Relaxed crystal structures

CsTl2I3 (Immm), relaxed in r2SCAN+rVV10:
{"group": "Immm", "cell": {"a": 4.642, "b": 6.778, "c": 18.107}, "sites": [["Cs", "2a", 0, 0, 0], ["Tl", "4i", 0, 0, 0.3136], ["I", "2c", 0.5, 0.5, 0], ["I", "4j", 0.5, 0, 0.1736]]}

K3TlI4 (Pm-3m), relaxed in r2SCAN+rVV10:
{"group": "Pm-3m", "cell": {"a": 6.99}, "sites": [["Tl", "1a", 0, 0, 0], ["K", "3c", 0, 0.5, 0.5], ["I", "3d", 0.5, 0, 0], ["I", "1b", 0.5, 0.5, 0.5]]}

Na3TlI4 (Pm-3m), relaxed in r2SCAN+rVV10:
{"group": "Pm-3m", "cell": {"a": 6.603}, "sites": [["Tl", "1a", 0, 0, 0], ["Na", "3c", 0, 0.5, 0.5], ["I", "3d", 0.5, 0, 0], ["I", "1b", 0.5, 0.5, 0.5]]}

Na3TlI4 (I4/mmm), relaxed in r2SCAN+rVV10:
{"group": "I4/mmm", "cell": {"a": 6.613, "c": 26.154}, "sites": [["Tl", "4e", 0, 0, 0.1289], ["Na", "4e", 0, 0, 0.3794], ["Na", "4c", 0, 0.5, 0], ["Na", "4d", 0, 0.5, 0.25], ["I", "2a", 0, 0, 0], ["I", "2b", 0, 0, 0.5], ["I", "4e", 0, 0, 0.26], ["I", "8g", 0, 0.5, 0.1236]]}

Na3TlI4 (I4/mmm), relaxed in r2SCAN+rVV10:
{"group": "I4/mmm", "cell": {"a": 6.608, "c": 39.296}, "sites": [["Tl", "2a", 0, 0, 0], ["Tl", "4e", 0, 0, 0.1709], ["Na", "4e", 0, 0, 0.3377], ["Na", "2b", 0, 0, 0.5], ["Na", "8g", 0, 0.5, 0.083], ["Na", "4d", 0, 0.5, 0.25], ["I", "4c", 0, 0.5, 0], ["I", "8g", 0, 0.5, 0.1652], ["I", "4e", 0, 0, 0.0854], ["I", "4e", 0, 0, 0.2581], ["I", "4e", 0, 0, 0.4185]]}

Na3TlI4 (Cmmm), relaxed in r2SCAN+rVV10:
{"group": "Cmmm", "cell": {"a": 13.145, "b": 9.36, "c": 4.605}, "sites": [["Tl", "2a", 0, 0, 0], ["Na", "2b", 0.5, 0, 0], ["Na", "4f", 0.25, 0.25, 0.5], ["I", "4g", 0.2589, 0, 0], ["I", "4j", 0, 0.2686, 0.5]]}

Na3TlI4 (Cmcm), relaxed in r2SCAN+rVV10:
{"group": "Cmcm", "cell": {"a": 4.613, "b": 51.295, "c": 4.677}, "sites": [["I", "4c", 0, 0.0368, 0.25], ["Na", "4c", 0, 0.0969, 0.25], ["I", "4c", 0, 0.1578, 0.25], ["Na", "4c", 0, 0.2194, 0.25], ["I", "4c", 0, 0.281, 0.25], ["Na", "4c", 0, 0.3431, 0.25], ["I", "4c", 0, 0.4053, 0.25], ["Tl", "4c", 0, 0.4734, 0.25]]}
